Relaxed surfaces of Ti3N4Li2 (R-3m)

Miller indices refer to the conventional cell with roughly a = 3.0 Å, c = 30.8 Å. A slab's termination, or an adsorbate's site, needn't be the most stable one. Unless it was free, the lattice is the bulk crystal's, which may come from another functional.

A (0001) slab (4 Li, 8 N and 6 Ti atoms), relaxed in r2SCAN:
18
Lattice="3.0264 0 0 -1.5132 2.621 0 0 0 33.8247" pbc="T T F"
Li 0 0 7.262
N 0 1.747 8.226
Ti 1.513 0.874 9.325
N 0 0 10.563
Ti 0 1.747 11.786
N 1.513 0.874 13.005
Ti 0 0 14.219
N 0 1.747 15.362
Li 1.513 0.874 16.21
Li 0 1.747 17.615
N 1.513 0.874 18.463
Ti 0 0 19.606
N 0 1.747 20.82
Ti 1.513 0.874 22.039
N 0 0 23.262
Ti 0 1.747 24.499
N 1.513 0.874 25.599
Li 0 0 26.562
